Relaxed crystal structures

SnGe3Si4 (I-42m), relaxed in r2SCAN:
{"group": "I-42m", "cell": {"a": 5.666, "c": 11.31}, "sites": [["Sn", "2a", 0, 0, 0], ["Ge", "2b", 0, 0, 0.5], ["Ge", "4d", 0, 0.5, 0.25], ["Si", "8i", 0.2629, 0.2629, 0.1295]]}

GaGe3Si4 (Pmm2), relaxed in r2SCAN:
{"group": "Pmm2", "cell": {"a": 3.854, "b": 7.867, "c": 5.651}, "sites": [["Ga", "1a", 0, 0, 0], ["Si", "1b", 0, 0.5, 0.0149], ["Ge", "1c", 0.5, 0, 0.2821], ["Si", "1d", 0.5, 0.5, 0.2553], ["Si", "2h", 0.5, 0.2586, 0.5092], ["Ge", "2g", 0, 0.2568, 0.759]]}

Ru4Ge3Si (R3), relaxed in r2SCAN:
{"group": "R3", "cell": {"a": 6.844, "c": 8.272}, "sites": [["Ru", "3a", 0, 0, 0.128], ["Ru", "9b", 0.3387, 0.4209, 0.2961], ["Si", "3a", 0, 0, 0.8376], ["Ge", "9b", 0.2823, 0.8927, 0.0573]]}

Os4Ge3Si (R3), relaxed in r2SCAN:
{"group": "R3", "cell": {"a": 6.921, "c": 8.351}, "sites": [["Os", "3a", 0, 0, 0.125], ["Os", "9b", 0.3304, 0.4174, 0.3016], ["Si", "3a", 0, 0, 0.8388], ["Ge", "9b", 0.2795, 0.8906, 0.0606]]}

CaGe3Si4 (P-3m1), relaxed in r2SCAN:
{"group": "P-3m1", "cell": {"a": 3.897, "c": 26.301}, "sites": [["Si", "2d", "1/3", "2/3", 0.0143], ["Si", "2d", "1/3", "2/3", 0.1038], ["Ge", "2c", 0, 0, 0.138], ["Ca", "2d", "2/3", "1/3", 0.2164], ["Ge", "2d", "1/3", "2/3", 0.298], ["Si", "2d", "2/3", "1/3", 0.334], ["Si", "2d", "2/3", "1/3", 0.4229], ["Ge", "2c", 0, 0, 0.4533]]}

SrGe3Si4 (P-3m1), relaxed in r2SCAN:
{"group": "P-3m1", "cell": {"a": 3.932, "c": 26.861}, "sites": [["Si", "2d", "1/3", "2/3", 0.0138], ["Si", "2d", "1/3", "2/3", 0.1014], ["Ge", "2c", 0, 0, 0.1341], ["Sr", "2d", "2/3", "1/3", 0.2169], ["Ge", "2d", "1/3", "2/3", 0.3034], ["Si", "2d", "2/3", "1/3", 0.3379], ["Si", "2d", "2/3", "1/3", 0.4249], ["Ge", "2c", 0, 0, 0.4542]]}

SrGe3Si4 (R-3m), relaxed in r2SCAN:
{"group": "R-3m", "cell": {"a": 3.938, "c": 80.262}, "sites": [["Ge", "6c", 0, 0, 0.673], ["Sr", "6c", 0, 0, 0.0332], ["Ge", "6c", 0, 0, 0.3955], ["Si", "6c", 0, 0, 0.0736], ["Si", "6c", 0, 0, 0.1028], ["Ge", "6c", 0, 0, 0.7793], ["Si", "6c", 0, 0, 0.8093], ["Si", "6c", 0, 0, 0.4853]]}

SrGe3Si4 (P-3m1), relaxed in r2SCAN:
{"group": "P-3m1", "cell": {"a": 3.924, "c": 27.174}, "sites": [["Si", "2d", "1/3", "2/3", 0.0137], ["Si", "2d", "1/3", "2/3", 0.1], ["Ge", "2c", 0, 0, 0.1341], ["Sr", "2d", "1/3", "2/3", 0.2198], ["Ge", "2d", "2/3", "1/3", 0.3055], ["Si", "2d", "1/3", "2/3", 0.3396], ["Si", "2d", "1/3", "2/3", 0.4257], ["Ge", "2c", 0, 0, 0.4547]]}

SrGe3Si4 (R-3m), relaxed in PBEsol:
{"group": "R-3m", "cell": {"a": 3.928, "c": 79.656}, "sites": [["Ge", "6c", 0, 0, 0.673], ["Sr", "6c", 0, 0, 0.0329], ["Ge", "6c", 0, 0, 0.3948], ["Si", "6c", 0, 0, 0.0731], ["Si", "6c", 0, 0, 0.1024], ["Ge", "6c", 0, 0, 0.779], ["Si", "6c", 0, 0, 0.8092], ["Si", "6c", 0, 0, 0.4852]]}

SrGe3Si4 (R-3m), relaxed in r2SCAN:
{"group": "R-3m", "cell": {"a": 3.945, "c": 79.442}, "sites": [["Ge", "6c", 0, 0, 0.6731], ["Sr", "6c", 0, 0, 0.0336], ["Ge", "6c", 0, 0, 0.3949], ["Si", "6c", 0, 0, 0.7393], ["Si", "6c", 0, 0, 0.7688], ["Ge", "6c", 0, 0, 0.112], ["Si", "6c", 0, 0, 0.1424], ["Si", "6c", 0, 0, 0.4851]]}

SrGe3Si4 (Cm), relaxed in r2SCAN:
{"group": "Cm", "cell": {"a": 10.593, "b": 12.94, "c": 12.42, "beta": 89.97}, "sites": [["Sr", "2a", 0.295, 0, 0.25], ["Sr", "4b", 0.2657, 0.3374, 0.2472], ["Sr", "4b", 0.7154, 0.3371, 0.7342], ["Si", "2a", 0.2469, 0, 0.526], ["Si", "4b", 0.2387, 0.3428, 0.5345], ["Ge", "2a", 0.7448, 0, 0.427], ["Si", "4b", 0.7537, 0.324, 0.4541], ["Si", "2a", 0.249, 0, 0.9493], ["Si", "4b", 0.2442, 0.3299, 0.9426], ["Ge", "2a", 0.7499, 0, 0.0268], ["Si", "4b", 0.7578, 0.3326, 0.0326], ["Ge", "4b", 0.5586, 0.3363, 0.3463], ["Ge", "2a", 0.4379, 0, 0.6363], ["Ge", "4b", 0.4332, 0.331, 0.6374], ["Ge", "2a", 0.5663, 0, 0.1547], ["Ge", "4b", 0.562, 0.3357, 0.1394], ["Ge", "2a", 0.4437, 0, 0.8389], ["Ge", "4b", 0.4352, 0.33, 0.8376], ["Si", "2a", 0.0363, 0, 0.5954], ["Si", "4b", 0.0202, 0.3356, 0.5738], ["Si", "2a", 0.9745, 0, 0.4126], ["Ge", "4b", 0.9695, 0.3434, 0.3824], ["Si", "2a", 0.034, 0, 0.8867], ["Si", "4b", 0.0277, 0.3327, 0.8964], ["Si", "2a", 0.9752, 0, 0.0727], ["Si", "4b", 0.9762, 0.3361, 0.0813]]}

SrGe3Si4 (R-3m), relaxed in r2SCAN:
{"group": "R-3m", "cell": {"a": 3.949, "c": 158.604}, "sites": [["Ge", "6c", 0, 0, 0.3365], ["Sr", "6c", 0, 0, 0.0168], ["Ge", "6c", 0, 0, 0.6972], ["Ge", "6c", 0, 0, 0.3702], ["Sr", "6c", 0, 0, 0.0505], ["Ge", "6c", 0, 0, 0.7312], ["Si", "6c", 0, 0, 0.4034], ["Si", "6c", 0, 0, 0.4182], ["Ge", "6c", 0, 0, 0.0898], ["Si", "6c", 0, 0, 0.105], ["Si", "6c", 0, 0, 0.7763], ["Si", "6c", 0, 0, 0.7912], ["Ge", "6c", 0, 0, 0.4629], ["Si", "6c", 0, 0, 0.478], ["Si", "6c", 0, 0, 0.1494], ["Si", "6c", 0, 0, 0.1643]]}
